Relaxed point defects in AsPIn2 (I-42d)

Each is one defect in a periodic cell, named by the atoms that it adds and removes. Nearby atoms may have rearranged, and its site needn't be the most stable one. Unless it was free, the lattice is the bulk crystal's, which may come from another functional.

One P vacancy (As12In24P11, charge -3), relaxed in r2SCAN:
47
Lattice="3.0035 -9.0106 -6.0024 3.0035 9.0106 -6.0024 9.0106 -3.0035 6.0024" pbc="T T T"
As 6.099 -2.915 -8.949
As 5.938 2.882 -8.885
In 4.506 -4.453 -7.497
In 7.299 -0.861 -7.386
In 4.731 0.828 -7.32
As 8.892 -2.86 -6.144
P 6.003 -5.949 -6.015
As 14.99 -2.992 -5.966
As 3.152 2.842 -6.025
As 8.918 2.929 -5.959
P 6.012 5.966 -5.998
As 3.082 -2.914 -5.884
In 4.737 -0.967 -4.678
In 7.241 0.992 -4.724
In 4.575 -7.441 -4.488
In 13.435 -4.58 -4.49
In 7.429 -4.377 -4.541
In 10.545 -1.536 -4.535
In 4.565 4.452 -4.452
P 6.075 -8.968 -3.078
P 11.982 -3.054 -3.057
P 5.934 -2.893 -3.076
P 6.076 2.882 -3.079
As 8.988 -5.943 -3.036
As 9.054 -0.023 -2.983
P 12.026 2.965 -2.977
As 9.019 5.989 -3
As 2.933 0.015 -2.93
In 4.53 -4.456 -1.561
In 10.508 -10.435 -1.492
In 7.492 -7.509 -1.518
In 10.546 -4.475 -1.476
In 7.541 -1.617 -1.532
In 10.59 1.455 -1.463
In 4.489 1.603 -1.516
In 7.432 4.424 -1.539
In 1.479 -1.573 -1.447
P 9.005 -8.978 -0.005
P 9.015 -3.03 0.031
As 6.023 -0.011 -0.035
P 9.011 2.971 -0.04
In 10.516 -7.541 1.533
In 7.549 -4.58 1.489
In 4.46 -1.517 1.468
In 10.455 -1.468 1.526
In 7.542 1.519 1.489
P 9 0.059 3.018

One P vacancy (As12In24P11, charge +1), relaxed in r2SCAN:
47
Lattice="3.0035 -9.0106 -6.0024 3.0035 9.0106 -6.0024 9.0106 -3.0035 6.0024" pbc="T T T"
As 5.998 -2.99 -8.99
P 8.986 0.014 -8.974
As 6.026 2.96 -8.982
In 4.502 -4.575 -7.506
In 7.469 -1.408 -7.468
In 4.578 1.363 -7.435
P 6.011 -5.998 -5.999
As 3.045 -2.984 -5.995
As 9.003 -2.982 -5.979
As 3.018 2.975 -6.001
As 8.963 2.996 -6.05
In 4.647 -1.395 -4.583
In 4.583 -7.51 -4.518
In 7.45 -4.505 -4.489
In 13.466 -4.506 -4.53
In 10.623 -1.497 -4.49
In 7.415 1.471 -4.525
In 4.569 4.522 -4.517
As 9.013 -6.008 -3
P 6.014 -2.957 -3.044
P 12.049 -3.03 -2.97
As 3.027 0.025 -3.039
As 8.988 -0.05 -3.011
P 5.963 2.986 -3.02
As 9.006 6.007 -3.001
In 10.521 -10.447 -1.507
In 7.519 -7.569 -1.499
In 10.511 -4.456 -1.492
In 4.484 -4.398 -1.547
In 1.516 -1.567 -1.54
In 7.487 -1.581 -1.469
In 4.491 1.561 -1.48
In 10.502 1.556 -1.538
In 7.504 4.43 -1.538
P 9.034 -9 -0.002
P 2.996 -2.988 -0.014
P 8.993 -3.031 0.004
As 0.022 0.002 -0.033
As 5.982 -0.006 0.023
P 9.002 2.993 -0.009
In 10.465 -7.517 1.529
In 7.54 -4.529 1.502
In 4.415 -1.513 1.527
In 10.423 -1.503 1.499
In 7.565 1.499 1.499
P 9.006 -6.016 2.988
P 9.007 0.007 2.994

One P vacancy (As12In24P11, charge -1), relaxed in r2SCAN:
47
Lattice="3.0035 -9.0106 -6.0024 3.0035 9.0106 -6.0024 9.0106 -3.0035 6.0024" pbc="T T T"
As 5.997 -3.038 -9.114
In 7.129 -1.104 -7.655
In 4.843 1.052 -7.647
In 4.511 -4.472 -7.486
As 8.836 -2.781 -6.124
As 3.17 2.755 -6.104
P 6.027 -5.916 -5.989
P 5.995 5.974 -6.013
As 3.226 -2.772 -5.903
As 8.798 2.784 -5.905
In 13.395 -4.558 -4.57
In 10.57 -1.456 -4.579
In 4.558 4.413 -4.56
In 4.603 -7.449 -4.544
In 7.489 -4.395 -4.499
In 4.954 -1.113 -4.363
In 7.098 1.101 -4.37
P 6 -8.989 -3.055
P 11.978 -3.021 -3.099
As 3.007 -6 -3.044
As 9.013 -5.965 -2.985
P 5.981 2.999 -2.978
P 12.015 2.968 -2.986
As 8.998 6.009 -2.999
P 6.028 -3.013 -2.921
As 9.036 -0.075 -2.944
As 3 0.026 -2.931
In 10.535 -10.427 -1.525
In 7.455 -7.542 -1.509
In 4.509 -4.505 -1.479
In 10.568 -4.429 -1.47
In 1.49 -1.568 -1.49
In 10.585 1.452 -1.488
In 7.425 4.509 -1.504
In 7.564 -1.638 -1.417
In 4.477 1.616 -1.447
P 8.974 2.964 -0.077
As 12.004 -12.001 -0.001
P 9.062 -8.929 -0.038
As 6.005 -0.008 0.003
P 8.996 -3.102 0.097
In 10.552 -7.401 1.463
In 7.457 -4.643 1.522
In 4.423 -1.519 1.485
In 10.478 -1.513 1.516
In 7.553 1.51 1.508
P 9.044 0.045 3

One P vacancy (As12In24P11, charge +2, atomic moments summing to 0.4 μB), relaxed in r2SCAN:
47
Lattice="3.0035 -9.0106 -6.0024 3.0035 9.0106 -6.0024 9.0106 -3.0035 6.0024" pbc="T T T"
As 5.962 -3.021 -9.04
In 7.591 -1.542 -7.654
In 4.433 1.493 -7.623
In 4.519 -4.605 -7.51
P 6.015 -6.011 -6.008
As 8.975 -2.984 -5.973
As 3.018 2.973 -5.99
In 13.45 -4.497 -4.551
In 4.576 -7.519 -4.54
In 7.435 -4.532 -4.492
In 10.599 -1.486 -4.535
In 4.578 4.526 -4.537
In 4.383 -1.664 -4.343
In 7.671 1.719 -4.275
P 6.015 -8.984 -3.018
As 3.039 -6.019 -3.021
As 9.014 -6.009 -3.007
P 6.031 -3.011 -2.989
P 11.994 -3.04 -3.03
As 9.034 -0.058 -2.968
As 2.993 0.053 -2.993
P 5.962 3.04 -2.98
As 9.003 6.004 -3.005
In 10.519 -10.452 -1.526
In 7.54 -7.589 -1.512
In 4.476 -4.426 -1.501
In 10.481 -4.435 -1.505
In 1.488 -1.57 -1.516
In 7.484 -1.567 -1.452
In 4.525 1.558 -1.464
In 10.535 1.573 -1.497
In 7.508 4.467 -1.493
As 6.024 -5.995 -0.057
As 12.003 -6.03 -0.051
P 9.03 -9.015 -0.019
P 3 -2.985 -0.015
P 9.001 -3.016 0.003
As 6.009 0.008 0.029
P 9.004 2.998 -0.018
In 10.44 -7.522 1.505
In 7.568 -4.505 1.513
In 4.444 -1.513 1.501
In 10.412 -1.5 1.492
In 7.587 1.515 1.507
P 9.013 -6.017 2.986
P 9.01 0.003 2.992
As 9.015 -2.997 5.974

One P vacancy (As12In24P11, charge -2, atomic moments summing to 0.6 μB), relaxed in r2SCAN:
47
Lattice="3.0035 -9.0106 -6.0024 3.0035 9.0106 -6.0024 9.0106 -3.0035 6.0024" pbc="T T T"
As 6.039 -2.988 -9.041
As 5.98 2.958 -8.976
In 4.499 -4.469 -7.492
In 7.191 -1.014 -7.544
In 4.82 0.966 -7.513
As 8.854 -2.815 -6.124
As 3.177 2.785 -6.064
P 6.016 -5.93 -6.003
As 14.999 -2.992 -5.987
P 6.005 5.968 -6.002
As 3.149 -2.843 -5.898
As 8.861 2.853 -5.926
In 10.556 -1.487 -4.553
In 4.59 -7.444 -4.521
In 13.411 -4.565 -4.534
In 7.457 -4.389 -4.51
In 4.863 -1.056 -4.523
In 7.153 1.06 -4.544
In 4.569 4.429 -4.506
P 6.03 -8.978 -3.063
P 11.983 -3.031 -3.076
As 9.002 -5.954 -3.005
P 5.982 -2.955 -2.989
As 9.04 -0.047 -2.958
P 6.031 2.943 -3.018
P 12.018 2.967 -2.978
As 9.007 6.001 -2.998
As 2.972 0.015 -2.932
In 10.524 -10.43 -1.511
In 7.47 -7.526 -1.511
In 4.527 -4.482 -1.511
In 10.559 -4.444 -1.473
In 1.488 -1.572 -1.469
In 7.553 -1.629 -1.468
In 10.59 1.447 -1.473
In 4.479 1.61 -1.481
In 7.428 4.474 -1.518
P 8.99 2.969 -0.058
P 9.032 -8.955 -0.024
As 6.011 -0.007 -0.014
P 9.008 -3.065 0.068
In 10.525 -7.465 1.488
In 7.502 -4.612 1.505
In 4.439 -1.515 1.479
In 10.474 -1.497 1.521
In 7.545 1.517 1.5
P 9.023 0.049 3.003

One P vacancy (As12In24P11, charge -4, atomic moments summing to 0.6 μB), relaxed in r2SCAN:
47
Lattice="3.0035 -9.0106 -6.0024 3.0035 9.0106 -6.0024 9.0106 -3.0035 6.0024" pbc="T T T"
As 5.993 -0.002 -11.975
As 6.075 -2.924 -8.943
As 5.947 2.931 -8.913
In 4.49 -4.47 -7.494
In 7.219 -0.954 -7.262
In 4.796 0.961 -7.238
As 8.924 -2.914 -6.112
P 5.993 -5.975 -6.011
P 11.995 0.006 -6.004
As 3.1 2.915 -6.037
P 6.02 5.968 -6
As 3.061 -2.921 -5.901
As 8.95 2.92 -5.939
In 4.874 -1.064 -4.775
In 7.126 1.062 -4.807
In 4.573 -7.461 -4.463
In 13.427 -4.551 -4.466
In 7.441 -4.418 -4.528
In 10.53 -1.546 -4.505
In 4.541 4.475 -4.454
P 6.06 2.915 -3.07
P 6.02 -9.017 -3.023
As 9.001 -5.971 -3.018
P 12.028 -2.991 -3.015
P 5.957 -2.942 -3.049
As 3.001 -0.032 -3.008
As 8.993 0.028 -3.042
P 12.02 2.98 -2.981
As 9.018 5.983 -3.01
In 7.552 -1.6 -1.554
In 10.502 -10.452 -1.488
In 7.479 -7.54 -1.516
In 4.56 -4.477 -1.533
In 10.57 -4.453 -1.497
In 1.514 -1.561 -1.479
In 10.537 1.478 -1.486
In 4.479 1.595 -1.542
In 7.435 4.422 -1.521
P 9.038 -3.003 0.012
As 6.017 -0.011 -0.041
P 9.01 2.99 -0.021
In 10.497 -7.529 1.508
In 7.576 -4.558 1.464
In 4.443 -1.498 1.484
In 10.485 -1.466 1.524
In 7.546 1.509 1.485
P 8.997 0.034 3.017

One As vacancy (As11In24P12, charge +3), relaxed in r2SCAN:
47
Lattice="3.0035 -9.0106 -6.0024 3.0035 9.0106 -6.0024 9.0106 -3.0035 6.0024" pbc="T T T"
As 6.055 -3.017 -8.983
P 9.045 -0.04 -8.976
As 5.96 3.013 -8.976
In 4.493 -4.545 -7.459
In 7.488 -1.404 -7.46
In 4.516 1.402 -7.462
P 6.038 -5.988 -6.027
As 8.994 -2.994 -6.011
P 6.016 0.014 -5.972
P 12.004 -0.015 -5.977
As 3.005 2.974 -6.002
As 9.009 2.994 -5.981
P 6.002 5.974 -5.957
In 7.46 -4.47 -4.485
In 4.585 -1.496 -4.5
In 10.531 -1.516 -4.508
In 7.454 1.506 -4.47
In 4.55 4.442 -4.498
In 4.867 -7.215 -4.197
In 13.157 -4.811 -4.214
As 9.014 -6.01 -3.015
P 5.989 -3.006 -2.999
P 12 -2.972 -2.996
As 9.016 -0.005 -3.004
As 3.008 0.051 -3.008
P 6.005 2.998 -2.991
P 11.993 2.962 -3.036
As 8.991 5.945 -3.03
In 10.222 -10.171 -1.821
In 1.796 -1.86 -1.798
In 7.52 -7.539 -1.474
In 4.537 -4.451 -1.477
In 10.481 -4.436 -1.5
In 7.51 -1.575 -1.533
In 10.54 1.507 -1.502
In 4.546 1.555 -1.476
In 7.457 4.451 -1.483
P 9.008 2.983 -0.065
As 12.016 -5.966 -0.009
P 9 -2.999 -0.023
As 6.027 -0.02 -0.018
In 10.482 -7.502 1.438
In 7.605 -4.501 1.459
In 4.461 -1.49 1.462
In 10.422 -1.519 1.461
In 7.554 1.504 1.468
P 9.052 0.028 2.978

One As vacancy (As11In24P12, charge -3), relaxed in r2SCAN:
47
Lattice="3.0035 -9.0106 -6.0024 3.0035 9.0106 -6.0024 9.0106 -3.0035 6.0024" pbc="T T T"
As 5.914 -2.878 -9.097
P 9.046 -0.025 -8.971
In 4.528 -4.579 -7.561
In 7.536 -1.497 -7.527
In 4.504 1.481 -7.521
P 5.924 -6.088 -5.989
As 2.999 -3.043 -5.992
As 9.004 -3.041 -5.953
P 6.029 -0.008 -6.031
As 3.01 3.052 -6.002
In 4.361 -8.055 -4.78
In 13.619 -3.943 -4.732
In 7.402 -4.602 -4.503
In 4.595 -1.52 -4.54
In 10.582 -1.472 -4.469
In 7.432 1.525 -4.52
In 4.55 4.627 -4.512
As 3.093 -6.136 -3.103
As 3.075 0.017 -3.058
As 9.027 -6.051 -2.975
P 6.012 -3.025 -3
As 9.003 0.057 -2.978
P 5.997 3.062 -3.032
As 8.984 5.972 -3.033
P 11.952 -2.98 -2.927
In 7.607 -7.704 -1.463
In 4.401 -4.443 -1.542
In 10.493 -4.444 -1.452
In 7.495 -1.551 -1.489
In 4.495 1.622 -1.525
In 10.528 1.668 -1.483
In 7.538 4.412 -1.471
In 1.257 -0.999 -1.363
As 6.012 -6.034 -0.061
P 2.872 -2.866 -0.109
P 9.171 -9.163 0.006
P 8.98 -2.996 0.033
As 6.005 0.038 0.01
P 9.088 3.086 0.096
In 7.538 -4.566 1.508
In 4.403 -1.53 1.482
In 10.467 -1.468 1.518
In 7.658 1.472 1.546
In 10.447 -7.552 1.581
P 9.076 -5.916 3.052
P 8.963 -0.131 3.114
In 7.773 -2.052 4.723

One As vacancy (As11In24P12, charge +1), relaxed in r2SCAN:
47
Lattice="3.0035 -9.0106 -6.0024 3.0035 9.0106 -6.0024 9.0106 -3.0035 6.0024" pbc="T T T"
As 6.013 -2.955 -9.057
P 8.977 -0.04 -9.028
As 5.956 2.982 -9.018
In 4.482 -4.529 -7.549
In 7.49 -1.45 -7.476
In 4.486 1.418 -7.482
P 5.972 -6.007 -6.056
As 8.991 -3.031 -6.003
P 5.983 -0.01 -5.978
P 12.026 -0.022 -5.994
As 3.003 3.004 -6.001
As 9.01 2.991 -6.01
P 6.001 6.021 -5.967
In 13.532 -4.414 -4.616
In 4.546 -7.501 -4.529
In 7.417 -4.53 -4.498
In 4.547 -1.519 -4.476
In 10.549 -1.5 -4.505
In 7.44 1.499 -4.503
In 4.57 4.495 -4.49
P 12.05 -2.983 -3.061
As 9.013 -6.016 -3.015
P 6.002 -3.009 -2.997
As 2.976 0.009 -2.965
As 9.005 0 -3.006
P 6.008 2.998 -3
P 12.01 3.032 -2.966
As 9.056 5.988 -2.959
In 7.504 -7.588 -1.544
In 4.498 -4.453 -1.529
In 10.539 -4.44 -1.548
In 7.518 -1.572 -1.501
In 4.52 1.563 -1.5
In 10.508 1.556 -1.505
In 7.508 4.426 -1.498
In 10.591 -10.554 -1.375
In 1.477 -1.533 -1.441
As 12.008 -5.992 -0.011
P 9.038 -3.012 -0.031
As 6.033 0.007 0.001
P 9.042 3.011 0.002
In 10.44 -7.482 1.495
In 7.589 -4.503 1.48
In 4.49 -1.498 1.518
In 10.451 -1.505 1.494
In 7.598 1.484 1.539
P 9.017 -0.065 3.051

One As vacancy (As11In24P12, charge -1), relaxed in r2SCAN:
47
Lattice="3.0035 -9.0106 -6.0024 3.0035 9.0106 -6.0024 9.0106 -3.0035 6.0024" pbc="T T T"
As 5.883 -2.812 -9.228
In 4.492 -4.505 -7.626
In 7.468 -1.46 -7.577
In 4.503 1.441 -7.559
P 6.022 -5.936 -6.096
As 9.005 -2.99 -6.039
P 5.999 -0.005 -6.028
P 12.026 0.046 -5.896
In 4.65 -7.875 -4.97
In 13.362 -4.118 -4.918
In 7.464 -4.516 -4.528
In 4.579 -1.516 -4.515
In 10.506 -1.444 -4.463
In 7.427 1.511 -4.531
In 4.514 4.561 -4.517
As 3.096 -6.206 -3.192
P 5.987 3.037 -3.056
P 6.015 -9.038 -3.039
As 9.016 -6.027 -2.998
P 6.022 -3.02 -3.013
P 11.963 -2.982 -3.028
As 3.052 0.023 -3.006
As 8.963 0.05 -2.959
As 9.049 5.952 -2.935
In 4.507 -4.556 -1.605
In 7.52 -7.611 -1.509
In 10.512 -4.44 -1.498
In 7.482 -1.566 -1.467
In 4.543 1.614 -1.527
In 10.532 1.622 -1.487
In 7.495 4.376 -1.495
In 10.465 -10.804 -1.062
In 1.611 -1.198 -1.135
As 6.047 -6.015 0.017
As 12.01 -6.009 -0.002
P 3.041 -3.055 -0.023
P 9.011 -3.005 0.012
As 5.977 -0.006 0.032
As 12.003 -0.011 -0.009
P 8.966 2.94 0.051
In 4.47 -1.588 1.546
In 10.433 -1.498 1.546
In 10.486 -7.46 1.632
In 7.635 -4.533 1.565
In 7.584 1.378 1.618
P 9.137 -5.836 3.219
P 8.941 -0.197 3.207

One As vacancy (As11In24P12, charge -2, atomic moments summing to 0.5 μB), relaxed in r2SCAN:
47
Lattice="3.0035 -9.0106 -6.0024 3.0035 9.0106 -6.0024 9.0106 -3.0035 6.0024" pbc="T T T"
As 5.907 -2.835 -9.219
In 4.522 -4.504 -7.627
In 7.483 -1.428 -7.602
In 4.494 1.441 -7.571
P 6.046 -5.922 -6.099
As 9.02 -2.973 -6.064
As 3.009 -3.012 -6.01
P 5.989 -0.01 -6.028
P 6.066 5.954 -5.975
P 12.005 0.064 -5.934
In 4.448 -7.757 -5.065
In 13.487 -4.193 -5.006
In 7.477 -4.496 -4.546
In 4.554 -1.503 -4.492
In 10.549 -1.462 -4.484
In 7.434 1.501 -4.539
In 4.537 4.535 -4.506
P 5.943 -8.964 -3.116
As 3.076 -6.142 -3.147
P 12.026 -3.025 -3.087
As 9.021 -6.015 -3.01
P 6.021 -3.022 -3.013
As 8.97 0.013 -2.978
P 5.998 3.006 -3.039
As 2.985 -0.05 -2.924
As 9.121 6.026 -2.855
In 4.49 -4.519 -1.567
In 7.481 -7.601 -1.548
In 10.543 -4.433 -1.52
In 7.488 -1.581 -1.462
In 4.521 1.577 -1.523
In 10.515 1.592 -1.499
In 7.523 4.396 -1.515
In 1.43 -1.296 -1.031
In 10.648 -10.738 -0.925
As 6.044 -6.001 0.02
P 9.025 -3.018 0.013
As 5.976 -0.029 0.038
As 12 -0.025 0.001
P 8.956 2.921 0.031
In 10.452 -7.464 1.609
In 7.613 -4.513 1.584
In 4.468 -1.575 1.601
In 10.451 -1.522 1.572
In 7.587 1.38 1.597
P 9.106 -5.883 3.183
P 8.962 -0.164 3.18

One As vacancy (As11In24P12, charge -4, atomic moments summing to 0.5 μB), relaxed in r2SCAN:
47
Lattice="3.0035 -9.0106 -6.0024 3.0035 9.0106 -6.0024 9.0106 -3.0035 6.0024" pbc="T T T"
As 5.932 -2.921 -9.082
In 4.558 -4.595 -7.547
In 7.537 -1.482 -7.549
In 4.499 1.475 -7.548
P 5.952 -6.09 -5.977
As 3.008 -3.043 -5.998
As 9.016 -3.022 -5.977
P 6.02 -0.01 -6.034
As 3.004 3.027 -6.003
In 4.253 -8 -4.867
In 13.748 -4.013 -4.826
In 7.42 -4.579 -4.52
In 4.567 -1.496 -4.518
In 10.608 -1.485 -4.474
In 7.438 1.511 -4.527
In 4.562 4.588 -4.502
As 3.08 -6.107 -3.104
P 5.984 -8.99 -3.02
As 9.023 -6.039 -2.982
P 6.006 -3.025 -3.006
P 12.011 -3.025 -2.99
As 3.007 -0.036 -2.989
As 9.001 0.025 -2.984
P 6.009 3.033 -3.022
In 7.552 -7.682 -1.487
In 4.406 -4.449 -1.529
In 10.523 -4.435 -1.478
In 7.489 -1.566 -1.481
In 4.487 1.589 -1.524
In 10.512 1.648 -1.488
In 7.559 4.435 -1.5
In 10.865 -10.904 -1.184
In 1.166 -1.109 -1.219
P 2.918 -2.924 -0.07
P 9.109 -9.098 -0.001
As 6.012 -6.015 -0.04
P 8.991 -3.008 0.029
As 5.994 0.015 0.019
P 9.074 3.084 0.068
In 7.531 -4.537 1.538
In 4.398 -1.543 1.523
In 10.467 -1.486 1.54
In 7.651 1.494 1.513
In 10.423 -7.536 1.571
As 6.041 -2.965 3.029
P 9.057 -5.931 3.054
P 8.976 -0.075 3.072

One In vacancy (As12In23P12, charge -3), relaxed in r2SCAN:
47
Lattice="3.0035 -9.0106 -6.0024 3.0035 9.0106 -6.0024 9.0106 -3.0035 6.0024" pbc="T T T"
As 5.988 -2.976 -9.008
In 7.607 -1.394 -7.584
In 4.594 1.534 -7.612
In 4.592 -4.615 -7.455
P 6.014 -0.007 -6.052
As 8.991 -3.023 -5.991
As 3.011 2.99 -6.015
P 5.854 -6.15 -5.892
As 3.213 -8.791 -5.761
In 7.358 -4.591 -4.583
In 13.532 -4.419 -4.605
In 4.564 -1.492 -4.526
In 10.598 -1.51 -4.526
In 7.443 1.508 -4.546
In 4.564 4.543 -4.508
As 3.194 -6.192 -3.239
P 5.88 -8.89 -3.139
As 8.973 -6.024 -3
P 5.987 -3.029 -3.022
P 12.034 -3.005 -3.012
As 3.004 -0.014 -2.976
As 9.006 -0.006 -3.014
P 6.006 3.001 -3.019
In 7.454 -7.699 -1.563
In 4.376 -4.512 -1.601
In 10.52 -4.457 -1.528
In 7.468 -1.573 -1.509
In 10.514 1.577 -1.502
In 7.512 4.455 -1.513
In 10.601 -10.532 -1.389
In 1.402 -1.471 -1.379
In 4.433 1.656 -1.447
As 6.005 -6.012 -0.07
P 9.04 -8.993 0.009
As 12.002 -6.029 -0.007
P 3.017 -2.99 -0.013
P 9.008 -3.009 -0.012
As 5.97 -0.001 -0.003
P 9.007 3.006 0.008
In 7.549 -4.532 1.485
In 10.45 -1.504 1.524
In 7.56 1.488 1.515
In 10.512 -7.567 1.613
In 4.376 -1.456 1.59
P 9.019 -5.98 3.015
As 6.04 -2.991 3.004
P 9.008 0.001 3.026

One In vacancy (As12In23P12, charge -2, atomic moments summing to 0.5 μB), relaxed in r2SCAN:
47
Lattice="3.0035 -9.0106 -6.0024 3.0035 9.0106 -6.0024 9.0106 -3.0035 6.0024" pbc="T T T"
As 5.966 -2.995 -9.014
In 7.531 -1.422 -7.553
In 4.575 1.519 -7.596
In 4.588 -4.636 -7.446
As 9.001 -3.014 -6.001
P 5.993 -0.003 -6.031
As 3.01 3 -6.015
P 5.859 -6.167 -5.869
As 3.214 -8.794 -5.747
In 7.353 -4.577 -4.598
In 13.524 -4.421 -4.613
In 4.554 -1.5 -4.51
In 10.596 -1.505 -4.521
In 7.439 1.503 -4.535
In 4.563 4.541 -4.507
As 3.175 -6.186 -3.203
P 5.944 -8.966 -3.052
As 8.99 -6.001 -3.02
P 5.992 -3.031 -3.02
P 12.033 -3.01 -3.016
As 3.001 -0.012 -2.971
As 9.008 -0.007 -3.013
P 6.003 3.003 -3.021
In 4.4 -4.506 -1.596
In 7.484 -7.622 -1.543
In 10.524 -4.45 -1.526
In 7.479 -1.58 -1.515
In 10.513 1.577 -1.506
In 4.427 1.665 -1.456
In 7.508 4.451 -1.522
In 10.611 -10.533 -1.403
In 1.393 -1.462 -1.393
P 9.042 -9.006 -0.003
As 5.997 -5.998 -0.046
As 12.01 -6.032 -0.011
P 2.996 -2.996 -0.032
P 9.014 -3.006 -0.009
As 5.985 0.016 -0.027
P 9.005 3.008 0.002
In 7.559 -4.517 1.483
In 4.401 -1.466 1.499
In 10.459 -1.503 1.52
In 7.569 1.488 1.511
In 10.505 -7.559 1.571
P 9.021 -5.985 3.012
As 6.025 -2.975 3.005
P 9.011 -0.002 3.025

One interstitial P atom (As12In24P13, charge +1), loosely relaxed in r2SCAN:
49
Lattice="3.0035 -9.0106 -6.0024 3.0035 9.0106 -6.0024 9.0106 -3.0035 6.0024" pbc="T T T"
As 6.018 -3.018 -9.028
P 8.899 -0.019 -8.988
In 4.548 -4.581 -7.516
In 7.478 -1.491 -7.47
In 4.521 1.418 -7.526
As 3.053 -8.883 -6.073
P 6.011 -5.945 -5.967
As 8.996 -3.022 -5.953
P 6.008 -0.004 -6.011
P 11.982 0.007 -6.014
As 3.028 2.98 -6.037
As 8.926 3.038 -5.984
P 5.946 6.016 -6.009
P 9.119 -6.762 -5.088
In 4.508 -1.453 -4.555
In 4.569 -7.436 -4.502
In 13.622 -4.376 -4.512
In 10.568 -1.506 -4.5
In 7.403 1.51 -4.492
In 4.571 4.484 -4.507
In 7.266 -4.306 -4.415
As 2.942 -0.01 -3.059
As 2.984 -5.976 -3.018
P 12.027 -3.018 -3.046
As 9.035 0.05 -3.017
P 5.985 2.987 -2.977
As 8.943 5.953 -2.989
As 8.675 -5.999 -2.935
P 5.894 -2.809 -2.904
In 10.747 1.548 -1.694
In 10.499 -4.492 -1.617
In 4.366 1.593 -1.581
In 10.408 -10.444 -1.55
In 4.452 -4.4 -1.503
In 1.472 -1.546 -1.516
In 7.321 -7.665 -1.398
In 7.529 -1.422 -1.448
In 7.471 4.342 -1.398
P 9.44 3.161 -0.234
As 12.03 -6.001 -0.103
P 8.975 -3.036 -0.099
As 5.781 0.056 0.09
In 8.426 1.555 1.345
In 10.507 -7.5 1.396
In 10.455 -1.579 1.396
In 7.539 -4.482 1.471
In 4.32 -1.564 1.597
P 9.114 -5.954 2.845
P 9.106 -0.104 3.016

One interstitial P atom (As12In24P13, charge +3), loosely relaxed in r2SCAN:
49
Lattice="3.0035 -9.0106 -6.0024 3.0035 9.0106 -6.0024 9.0106 -3.0035 6.0024" pbc="T T T"
As 5.911 -3.105 -9.155
In 7.534 -1.37 -7.585
In 4.544 1.568 -7.55
In 4.447 -4.633 -7.479
As 8.965 -3.067 -6.096
P 5.922 -0.014 -6.078
As 3.032 -8.974 -5.983
P 6.019 -5.992 -6.015
As 3.024 -2.982 -6.032
In 10.493 -1.48 -4.633
In 7.441 1.461 -4.628
In 4.591 -7.462 -4.496
In 7.43 -4.504 -4.496
In 4.547 -1.502 -4.483
In 4.936 4.413 -4.353
In 13.353 -4.071 -4.347
As 8.824 -0.169 -3.116
P 6.036 -8.97 -3.031
As 9.035 -5.98 -3.036
As 3.03 -5.939 -3.033
P 6.003 -3 -3.016
As 2.979 -0.052 -2.952
P 11.828 -2.802 -2.874
P 6.133 2.811 -2.87
In 10.405 1.418 -1.919
In 10.477 -10.459 -1.452
In 7.541 -7.544 -1.53
In 10.465 -4.461 -1.458
In 4.552 -4.441 -1.503
In 7.593 4.456 -1.548
In 1.467 -1.652 -1.421
In 7.439 -1.642 -1.419
In 4.463 1.477 -1.425
P 8.995 -8.996 -0.013
As 6.036 -6.011 -0.016
P 3.081 -3.017 0.032
P 9.022 -2.999 0.029
As 6.037 -0.006 0.051
As 11.917 0.167 0.141
P 9.25 2.911 0.151
P 11.468 2.552 0.478
In 10.471 -7.505 1.436
In 7.596 -4.52 1.488
In 4.48 -1.497 1.549
In 10.401 -1.537 1.605
In 7.601 1.454 1.581
P 9.043 -6.028 2.966
As 6.068 -3.02 2.999
P 8.975 -0.054 3.065

One interstitial P atom (As12In24P13, charge -1), loosely relaxed in r2SCAN:
49
Lattice="3.0035 -9.0106 -6.0024 3.0035 9.0106 -6.0024 9.0106 -3.0035 6.0024" pbc="T T T"
As 5.957 -3.075 -9.116
In 7.512 -1.388 -7.885
In 4.307 1.425 -7.755
In 4.475 -4.522 -7.493
P 6.459 0.633 -6.855
As 8.89 -2.89 -6.112
P 5.971 -5.948 -6.007
As 14.975 -2.993 -5.969
P 6.02 5.966 -5.994
As 8.955 2.843 -5.856
As 3.072 2.905 -5.946
P 6.516 -0.67 -5.088
In 10.489 -1.429 -4.63
In 4.564 -7.477 -4.513
In 13.389 -4.511 -4.516
In 7.365 -4.374 -4.521
In 4.622 4.444 -4.506
In 4.39 -1.551 -4.237
In 7.499 1.405 -4.095
P 6.166 -9.002 -3.222
P 11.83 -3.033 -3.161
As 2.931 -5.956 -3.116
As 8.921 -5.958 -3.044
P 12.042 2.993 -2.967
As 2.869 0.067 -2.885
P 6.011 3.053 -2.902
P 5.906 -3.135 -2.834
As 9.23 -0.058 -2.798
In 10.506 -10.444 -1.52
In 7.449 -7.568 -1.533
In 10.426 -4.413 -1.537
In 7.524 -1.623 -1.537
In 4.469 1.611 -1.471
In 4.45 -4.652 -1.395
In 1.462 -1.583 -1.417
In 10.654 1.554 -1.367
In 7.5 4.52 -1.423
P 9.006 -8.971 -0.064
As 6.065 0.028 -0.095
As 11.996 -5.898 -0.041
P 8.973 -3.034 0.045
P 9.008 2.99 -0.03
In 10.441 -7.43 1.415
In 4.577 -1.535 1.379
In 7.55 -4.583 1.515
In 10.375 -1.482 1.516
In 7.527 1.552 1.494
As 6.028 -3.023 2.992
P 8.969 0.055 2.999
